Relaxed structures: amorphous Mo80Zr20

A learned potential made each cell by melting and quenching, and DFT then relaxed it at 0 K.

A cell of the glass, with its volume free (Mo80Zr20), relaxed in r2SCAN:
100
Lattice="12.0305 0 0 0 12.0305 0 0 0 12.0305" pbc="T T T"
Mo 3.74 2.475 0.187
Mo 8.755 5.204 0.155
Mo 1.823 8.167 0.188
Mo 0.314 10.34 0.197
Mo 6.096 3.995 0.385
Mo 10.493 0.33 0.594
Mo 9.47 9.946 0.771
Mo 6.443 6.462 0.937
Mo 3.52 10.02 0.861
Mo 8.573 2.367 1.004
Mo 1.522 3.623 1.046
Mo 9.073 7.363 1.337
Mo 6.558 9.263 1.393
Mo 4.815 0.04 1.455
Zr 1.481 0.404 1.678
Mo 4.199 7.453 1.948
Mo 11.448 8.035 1.885
Mo 11.52 2.471 2.157
Mo 11.096 5.058 2.209
Mo 1.666 6.171 2.186
Mo 3.98 4.522 2.295
Zr 6.227 2.327 2.607
Mo 8.233 4.687 2.651
Zr 7.786 11.713 2.689
Mo 11.166 11.044 2.766
Mo 3.206 2.04 2.915
Zr 1.796 9.014 3.035
Mo 9.139 9.377 3.27
Mo 7.197 7.638 3.384
Mo 4.941 9.461 3.382
Mo 9.339 1.878 3.507
Mo 3.132 11.518 3.566
Mo 5.903 5.368 3.73
Mo 9.863 6.762 3.921
Zr 1.508 3.934 4.213
Mo 10.418 3.999 4.411
Mo 5.222 0.279 4.512
Mo 11.989 1.443 4.465
Mo 0.449 6.444 4.49
Mo 11.438 8.899 4.627
Mo 4.506 3.37 4.738
Zr 3.448 6.657 4.693
Mo 7.024 10.103 4.987
Mo 10.025 11.505 5.107
Mo 0.879 10.949 5.193
Mo 7.908 5.828 5.301
Mo 7.503 3.363 5.352
Mo 3.415 9.863 5.503
Zr 7.59 0.641 5.767
Mo 6.076 8.054 5.834
Mo 9.135 8.438 5.848
Zr 2.684 1.195 5.896
Mo 9.792 2.408 6.311
Zr 10.45 5.712 6.734
Mo 0.461 3.408 6.814
Zr 0.951 8.273 6.848
Mo 5.443 2.198 6.869
Zr 5.489 5.443 6.858
Mo 11.892 0.861 6.972
Mo 1.836 5.749 7.031
Mo 3.234 3.705 7.174
Zr 5.262 10.915 7.253
Mo 3.707 8.142 7.38
Mo 11.042 10.309 7.374
Mo 8.096 9.784 7.624
Mo 9.427 0.18 7.945
Mo 7.89 4.264 7.922
Mo 7.849 6.977 7.86
Zr 2.063 11.025 7.921
Mo 7.423 1.851 8.512
Mo 10.213 8.077 8.575
Mo 1.738 1.697 8.706
Mo 5.785 8.36 8.766
Mo 4.433 0.957 8.882
Mo 11.889 6.028 8.915
Zr 10.662 3.034 9.001
Mo 3.962 6.068 8.97
Mo 7.163 11.363 9.38
Zr 5.044 3.492 9.599
Mo 11.769 12.024 9.645
Mo 1.93 7.23 9.683
Mo 0.509 9.415 9.724
Zr 1.772 4.032 9.832
Mo 9.397 5.886 9.813
Mo 3.406 9.361 9.783
Mo 6.52 5.916 10.161
Mo 9.857 10.411 10.157
Mo 9.167 1.128 10.519
Mo 7.964 3.454 10.504
Zr 7.811 8.479 10.713
Zr 2.76 -0.001 10.945
Mo 5.382 10.531 11.007
Mo 10.835 8.112 11.2
Mo 0.496 1.753 11.348
Mo 4.789 7.96 11.346
Mo 6.018 1.4 11.466
Zr 3.522 5.557 11.792
Zr 0.081 5.826 11.753
Mo 10.642 3.375 11.866
Mo 7.669 11.566 11.965

A cell of the glass, with its volume free (Mo80Zr20), relaxed in r2SCAN:
100
Lattice="12.0416 0 0 0 12.0416 0 0 0 12.0416" pbc="T T T"
Mo 0.219 1.505 0.24
Mo 9.094 4.607 0.233
Zr 2.719 8.281 0.168
Mo 1.782 11.089 0.22
Mo 4.117 11.638 0.394
Mo 6.843 0.578 0.6
Mo 9.533 9.063 0.626
Mo 9.059 11.697 0.741
Zr 7.482 7.217 0.766
Mo 10.727 6.543 1.066
Mo 2.127 3.749 1.401
Mo 6.484 4.724 1.408
Mo 4.332 6.007 1.376
Mo 5.019 8.997 1.489
Mo 11.684 11.154 1.475
Zr 4.966 2.29 1.736
Mo 8.319 2.608 1.765
Mo 1.319 6.003 1.829
Mo 11.222 3.641 1.911
Mo 7.19 9.88 2.304
Zr 1.973 1.124 2.522
Zr 0.303 8.596 2.542
Mo 2.573 10.389 2.615
Mo 10.609 1.122 2.67
Mo 8.72 5.313 2.819
Mo 9.251 8.013 3.002
Mo 4.886 11.628 2.972
Mo 3.24 7.615 3.124
Mo 9.936 10.534 3.251
Zr 7.626 0.54 3.547
Zr 3.739 4.603 3.721
Mo 10.943 6.021 3.701
Mo 6.785 3.542 3.821
Zr 6.287 6.836 3.855
Mo 0.638 4.123 4.086
Mo 9.674 3.052 4.174
Mo 4.728 9.437 4.363
Mo 0.336 11.248 4.418
Mo 5.103 1.662 4.694
Mo 1.351 6.551 4.673
Mo 0.089 1.831 4.792
Mo 8.048 9.768 4.779
Mo 2.664 2.185 4.986
Mo 2.051 9.007 5.013
Mo 2.816 11.656 5.271
Mo 8.79 7.153 5.431
Zr 11.112 8.665 5.42
Mo 10.013 0.493 5.514
Mo 8.38 4.68 5.695
Mo 5.519 11.37 5.883
Mo 7.858 2.09 5.963
Mo 5.474 4.014 6.05
Zr 4.052 6.756 6.143
Mo 11.286 5.715 6.329
Mo 6.292 8.768 6.393
Zr 2.002 4.393 6.724
Mo 10.556 3.333 7.019
Mo 8.028 11.39 6.951
Mo 6.803 6.137 7.22
Mo 1.01 10.252 7.204
Mo 10.58 10.797 7.208
Zr 0.663 1.06 7.277
Mo 1.312 7.403 7.264
Mo 3.668 9.254 7.269
Mo 3.565 2.079 7.358
Mo 6.067 1.218 7.535
Mo 8.515 8.674 7.47
Mo 3.733 11.621 7.888
Mo 9.241 5.883 8.184
Mo 9.625 1.249 8.267
Zr 7.485 3.413 8.335
Zr 11.038 8.342 8.587
Mo 6.267 10.542 8.661
Zr 4.703 4.645 8.791
Mo 11.979 5.212 8.773
Mo 5.631 7.831 8.856
Mo 3.043 7.012 9.222
Mo 2.258 3.405 9.399
Mo 1.833 9.322 9.49
Zr 2.021 0.156 9.793
Mo 12.012 2.357 9.776
Mo 9.751 3.793 9.769
Mo 8.943 10.274 9.763
Mo 7.993 7.901 9.935
Mo 7.966 0.546 10.042
Zr 5.025 1.1 10.131
Zr 11.152 11.653 10.053
Mo 4.199 9.775 10.274
Mo 7.223 5.469 10.368
Mo 0.698 6.799 10.583
Mo 10.022 6.457 10.671
Mo 7.101 3.003 11.23
Mo 5.071 6.949 11.172
Mo 2.664 5.274 11.288
Zr 11.812 9.117 11.448
Mo 4.714 3.891 11.46
Zr 6.654 10.05 11.499
Mo 9.739 1.922 11.585
Mo 2.607 2.128 11.625
Mo 11.928 4.333 11.578

A cell of the glass, with its volume free (Mo80Zr20), relaxed in r2SCAN:
100
Lattice="12.0148 0 0 0 12.0148 0 0 0 12.0148" pbc="T T T"
Zr 7.457 3.465 0.089
Mo 2.167 1.648 0.229
Mo 8.742 6.212 0.166
Mo 11.587 6.606 0.295
Zr 9.501 0.77 0.627
Zr 10.22 4.022 0.709
Mo 10.084 8.963 0.673
Mo 3.22 10.879 0.85
Mo 2.365 6.55 0.937
Mo 7.996 10.535 0.865
Mo 4.384 8.319 1.048
Mo 6.704 0.88 1.285
Zr 5.449 5.778 1.29
Zr 0.171 11.215 1.35
Mo 2.879 3.629 1.717
Mo 4.326 1.074 1.799
Mo 0.021 2.357 1.783
Mo 0.508 5.075 2.241
Mo 8.053 5.157 2.513
Mo 5.531 10.608 2.527
Mo 10.225 6.7 2.602
Mo 0.358 8.019 2.633
Zr 7.53 8.223 2.614
Mo 2.532 9.202 2.622
Mo 8.41 2.314 2.698
Mo 1.847 0.933 2.823
Mo 5.581 3.367 2.753
Mo 10.214 9.821 3.003
Mo 8.315 11.551 3.414
Mo 11.021 0.833 3.615
Zr 3.197 5.743 3.596
Mo 4.877 8.339 3.751
Zr 10.354 3.825 4.016
Mo 6.001 1.168 4.094
Mo 0.749 10.5 4.097
Mo 3.576 11.172 4.137
Mo 3.419 2.316 4.226
Mo 1.097 3.335 4.287
Mo 6.141 5.858 4.262
Mo 0.181 6.182 4.667
Mo 7.493 3.606 4.809
Zr 8.964 6.29 5.048
Mo 2.278 8.11 5.128
Mo 6.343 10.797 5.075
Mo 8.99 9.184 5.154
Mo 8.785 1.374 5.348
Mo 1.473 0.521 5.444
Mo 11.358 8.478 5.388
Mo 10.68 11.403 5.682
Zr 6.682 8.24 5.997
Zr 5.102 3.581 6.1
Mo 4.339 0.465 6.193
Mo 11.377 1.997 6.164
Mo 4.54 6.553 6.178
Mo 2.302 5.35 6.283
Mo 4.053 9.398 6.551
Mo 11.819 4.621 6.71
Mo 1.316 9.996 6.652
Mo 8.114 11.025 6.925
Mo 6.868 1.376 6.976
Zr 2.264 2.577 7.108
Zr 9.175 3.76 7.213
Mo 6.987 5.597 7.427
Mo 9.936 6.838 7.454
Mo 0.406 7.3 7.625
Zr 10.547 9.807 7.882
Mo 2.933 7.574 8.039
Mo 3.022 11.698 8.219
Zr 0.353 0.3 8.259
Mo 8 8.555 8.386
Zr 5.76 10.603 8.445
Zr 9.447 0.855 8.561
Mo 4.761 1.635 8.603
Mo 4.204 4.506 8.646
Mo 5.611 7.503 8.621
Mo 11.741 3.022 8.809
Mo 1.727 4.961 8.849
Mo 6.794 3.347 8.924
Mo 1.061 9.515 9.21
Mo 11.07 5.366 9.551
Mo 8.335 5.801 9.584
Mo 2.334 2.244 9.841
Mo 9.552 3.133 10.18
Zr 10.469 7.993 10.178
Mo 3.53 9.51 10.188
Mo 8.547 10.31 10.166
Zr 7.054 0.763 10.4
Mo 6.021 5.281 10.447
Mo 1.443 6.989 10.403
Mo 4.152 7.087 10.708
Mo 10.998 10.918 10.665
Mo 1.628 11.572 10.756
Mo 4.279 0.207 10.852
Mo 11.682 1.538 11.02
Mo 3.181 4.562 11.21
Mo 4.942 2.746 11.297
Zr 7.077 8.03 11.309
Mo 5.715 10.233 11.548
Mo 0.686 4.204 11.561
Mo 1.113 8.975 11.927

A cell of the glass, with its volume free (Mo80Zr20), relaxed in r2SCAN:
100
Lattice="12.0287 0 0 0 12.0287 0 0 0 12.0287" pbc="T T T"
Mo 1.246 5.796 0.026
Mo 10.469 0.509 0.156
Zr 4.355 4.985 0.155
Zr 3.283 7.887 0.24
Mo 5.079 9.771 0.247
Mo 5.63 0.184 0.282
Zr 11.716 3.527 0.333
Mo 6.993 7.733 0.389
Zr 9.611 6.185 0.596
Mo 0.958 10.621 0.792
Mo 7.833 10.798 0.997
Mo 6.989 4.622 1.415
Zr 0.074 8.02 1.599
Zr 7.75 1.684 1.82
Mo 4.987 2.597 1.817
Mo 2.347 3.218 1.781
Zr 3.336 0.188 1.928
Mo 10.765 10.801 2.044
Mo 0.556 0.897 2.088
Mo 8.917 8.674 2.085
Mo 9.46 4.245 2.466
Mo 2.631 6.095 2.494
Mo 5.272 7.253 2.516
Mo 10.211 1.539 2.562
Mo 0.138 5.399 2.572
Mo 6.034 9.936 2.735
Zr 3.127 9.079 2.906
Mo 7.555 6.406 3.034
Mo 4.726 4.683 3.316
Mo 5.941 0.532 3.37
Mo 0.235 3.143 3.539
Mo 8.684 11.146 3.477
Mo 10.138 6.675 3.647
Mo 1.163 10.642 3.875
Mo 6.846 3.549 4.073
Mo 10.719 9.351 4.107
Mo 1.778 1.305 4.316
Mo 4.074 2.338 4.54
Mo 4.149 11.23 4.543
Mo 2.146 4.392 4.645
Zr 0.946 7.405 4.642
Mo 8.045 8.49 4.613
Mo 11.388 0.207 4.895
Zr 9.942 3.161 4.892
Mo 8.14 1.035 5.04
Mo 3.689 6.602 4.952
Mo 5.351 8.635 5.057
Mo 6.291 6.056 5.372
Mo 6.862 10.775 5.412
Mo 8.741 5.729 5.684
Mo 2.858 9.116 5.914
Mo 11.64 5.322 6.014
Mo 10.374 7.92 6.174
Mo 5.494 1.119 6.319
Mo 0.341 9.833 6.279
Mo 9.555 10.658 6.301
Mo 7.554 3.029 6.521
Mo 4.737 4.166 6.481
Zr 2.586 0.027 6.619
Zr 0.648 2.617 6.822
Mo 9.814 1.271 7.091
Mo 2.253 5.209 7.216
Mo 4.977 10.262 7.215
Zr 7.637 8.5 7.421
Zr 4.601 7.132 7.545
Mo 10.015 3.932 7.591
Mo 0.695 7.415 7.748
Mo 7.352 0.131 7.795
Mo 11.861 11.802 7.786
Mo 3.458 2.508 7.898
Mo 9.993 6.521 8.138
Zr 7.203 5.296 8.173
Mo 2.023 9.938 8.54
Mo 10.977 9.176 8.617
Mo 5.958 2.475 8.732
Mo 0.216 4.81 9.006
Mo 1.944 0.869 9.221
Mo 8.439 2.458 9.214
Mo 9.486 11.401 9.202
Mo 4.494 4.523 9.311
Zr 4.788 12.019 9.368
Mo 4.166 9.139 9.564
Zr 11.223 1.978 9.685
Zr 2.634 6.559 9.736
Mo 9.787 4.777 10.101
Mo 5.621 7.089 10.211
Mo 8.445 7.389 10.222
Zr 7.001 9.927 10.185
Mo 2.064 3.647 10.315
Mo 0.049 11.242 10.318
Mo 11.508 6.916 10.43
Mo 1.082 8.848 10.676
Mo 7.952 0.58 10.84
Mo 7.171 5.047 10.894
Mo 2.899 10.996 11.185
Mo 3.809 1.966 11.306
Mo 6.278 2.706 11.39
Zr 10.018 9.39 11.516
Mo 1.374 1.184 11.747
Mo 9.009 3.096 11.93

A cell of the glass, with its volume free (Mo80Zr20), relaxed in r2SCAN:
100
Lattice="12.0403 0 0 0 12.0403 0 0 0 12.0403" pbc="T T T"
Mo 9.491 4.332 0.134
Mo 4.969 7.446 0.137
Mo 3.467 0.795 0.243
Mo 0.601 0.734 0.261
Zr 6.166 1.845 0.491
Mo 9.951 1.226 0.755
Zr 6.375 4.984 0.768
Mo 10.975 6.398 0.837
Mo 6.734 9.155 0.813
Mo 11.095 10.78 1.187
Mo 11.544 3.182 1.359
Mo 5.052 10.925 1.542
Mo 4.018 3.507 1.615
Mo 0.406 8.485 1.685
Mo 2.959 8.709 1.716
Zr 7.93 11.805 1.682
Zr 1.315 5.412 2.044
Zr 9.439 8.834 2.039
Mo 2.104 11.211 2.002
Mo 8.149 3.211 2.056
Mo 2.076 2.151 2.317
Mo 4.156 6.282 2.329
Mo 11.932 0.666 2.839
Mo 5.496 8.366 3.036
Mo 4.516 0.769 3.088
Zr 10.308 4.993 3.188
Mo 9.794 1.985 3.484
Zr 7.684 6.64 3.543
Zr 5.805 4.03 3.746
Mo 11.392 7.398 3.814
Mo 3.612 10.257 3.897
Mo 6.926 1.183 4.033
Mo 6.55 10.606 3.955
Mo 9.495 11.449 3.987
Mo 0.512 3.038 4.052
Mo 2.344 7.738 4.105
Zr 0.092 10.075 4.169
Mo 2.888 4.869 4.258
Mo 1.978 0.276 4.691
Mo 9.24 8.986 4.732
Mo 3.565 2.387 4.844
Mo 8.349 3.861 4.882
Mo 4.954 6.783 4.983
Mo 0.517 5.698 5.249
Mo 11.463 0.815 5.569
Mo 10.796 3.54 5.784
Mo 8.868 1.361 6.038
Mo 4.749 9.189 6.053
Zr 4.748 0.029 6.196
Mo 6.405 2.628 6.216
Mo 7.056 5.499 6.249
Mo 2.255 9.705 6.202
Mo 7.52 11.221 6.326
Mo 1.651 3.486 6.442
Mo 4.376 4.708 6.379
Zr 9.91 6.403 6.42
Mo 2.502 6.9 6.548
Mo 0.013 8.338 6.483
Zr 7.415 8.434 6.594
Mo 10.015 10.308 6.689
Mo 2.185 0.889 7.196
Mo 0.264 11.204 7.352
Mo 4.11 2.562 7.776
Mo 5.296 7.011 7.799
Mo 11.796 1.885 7.897
Zr 8.988 3.594 7.982
Mo 11.901 4.6 8.091
Mo 9.666 0.548 8.199
Mo 3.068 10.639 8.402
Mo 6.041 4.279 8.476
Mo 5.598 10.361 8.455
Zr 6.719 1.295 8.728
Mo 0.313 7.01 8.664
Mo 7.949 6.355 8.771
Zr 2.879 5.348 8.89
Mo 3.305 8.14 8.855
Mo 8.183 10.609 8.939
Mo 9.723 8.428 8.953
Mo 0.851 9.404 9.192
Mo 1.936 2.859 9.336
Mo 4.102 0.716 9.659
Mo 1.502 0.429 9.9
Mo 10.181 5.678 9.868
Mo 6.641 8.598 9.896
Mo 5.567 5.991 10.239
Zr 10.875 11.312 10.187
Zr 11.055 2.618 10.386
Mo 7.692 3.939 10.481
Mo 4.623 3.229 10.586
Mo 8.459 1.123 10.739
Mo 0.399 4.996 11
Mo 6.417 11.429 11.013
Mo 11.006 8.433 11.226
Zr 3.912 9.989 11.17
Zr 1.805 7.411 11.381
Mo 8.835 10.016 11.44
Zr 8.326 7.055 11.619
Mo 3.401 5.139 11.747
Mo 1.236 10.241 11.7
Mo 1.918 2.953 11.829

A cell of the glass, with its volume free (Mo80Zr20), relaxed in r2SCAN:
100
Lattice="12.0375 0 0 0 12.0375 0 0 0 12.0375" pbc="T T T"
Mo 3.49 2.433 0.02
Mo 0.151 2.231 0.083
Mo 6.003 3.053 0.143
Mo 10.862 11.243 0.241
Zr 8.772 3.152 0.739
Mo 9.373 5.92 0.679
Mo 10.378 8.6 0.692
Mo 5.282 0.15 0.777
Zr 1.782 0.164 1.14
Mo 6.597 5.925 1.063
Zr 1.268 8.961 1.108
Mo 3.918 10.084 1.204
Zr 8.426 10.609 1.628
Mo 3.92 7.27 1.718
Mo 6.082 8.907 1.695
Mo 4.092 4.625 2.023
Mo 1.683 5.93 2.076
Zr 10.828 1.227 2.197
Mo 7.405 1.238 2.294
Zr 11.487 4.133 2.261
Mo 4.486 1.938 2.495
Mo 11.309 7.108 2.48
Mo 8.407 7.576 2.519
Mo 1.952 2.694 2.581
Mo 6.629 3.809 2.741
Mo 11.605 10.329 2.83
Mo 8.872 5.216 3.307
Mo 5.877 11.52 3.267
Mo 3.133 11.743 3.388
Mo 6.159 6.542 3.627
Mo 8.908 2.558 3.973
Zr 4.381 9.16 4.037
Mo 9.76 11.486 4.074
Mo 0.721 0.243 4.161
Mo 10.283 8.645 4.239
Mo 3.629 6.527 4.305
Zr 7.395 9.312 4.301
Zr 1.324 8.326 4.391
Mo 4.457 4 4.519
Mo 1.823 4.673 4.552
Mo 11.49 5.837 4.639
Mo 6.08 1.968 4.798
Mo 0.006 2.741 4.842
Mo 2.992 1.737 5.033
Mo 7.809 0.134 5.428
Mo 7.053 4.59 5.428
Mo 9.869 4.09 5.727
Mo 4.733 11.786 5.728
Zr 8.646 7.036 5.981
Mo 2.372 10.894 5.966
Mo 10.327 0.834 6.133
Mo 11.854 10.391 6.14
Mo 5.877 7.33 6.227
Mo 9.364 10.018 6.43
Mo 3.667 8.578 6.541
Mo 11.407 7.455 6.604
Mo 6.499 9.856 6.645
Mo 1.793 6.426 6.716
Mo 0.79 1.269 6.804
Mo 4.204 5.408 6.776
Mo 8.148 2.603 6.862
Mo 2.515 3.431 6.945
Mo 5.28 2.862 7.056
Zr 11.984 4.375 7.386
Mo 6.388 0.702 7.489
Mo 3.519 1.029 7.826
Mo 6.763 5.272 7.971
Mo 9.292 5.371 8.213
Mo 10.353 2.253 8.267
Zr 1.517 8.721 8.3
Mo 1.823 11.379 8.416
Mo 10.268 8.827 8.473
Mo 11.27 11.458 8.561
Zr 4.797 10.391 8.668
Zr 8.432 11.74 8.695
Zr 7.364 8.325 8.904
Zr 4.369 7.03 8.984
Mo 2.004 5.274 9.21
Mo 11.882 6.569 9.196
Zr 4.346 3.703 9.502
Zr 1.205 2.169 9.59
Zr 7.683 2.899 9.653
Mo 5.659 1.095 10.052
Mo 9.608 7.093 10.385
Zr 10.715 4.12 10.463
Mo 10.296 1.123 10.596
Mo 6.902 5.601 10.566
Mo 11.948 9.016 10.585
Mo 3.529 0.16 10.681
Mo 9.204 10.048 10.69
Mo 2.991 9.627 10.819
Mo 0.748 11.464 10.776
Mo 2.176 7.241 11.109
Mo 6.444 10.528 11.16
Mo 5.196 8.118 11.323
Mo 4.173 5.491 11.63
Mo 7.91 0.603 11.664
Mo 1.746 4.303 11.877
Mo 11.952 6.363 11.912
Mo 7.789 8.104 11.858
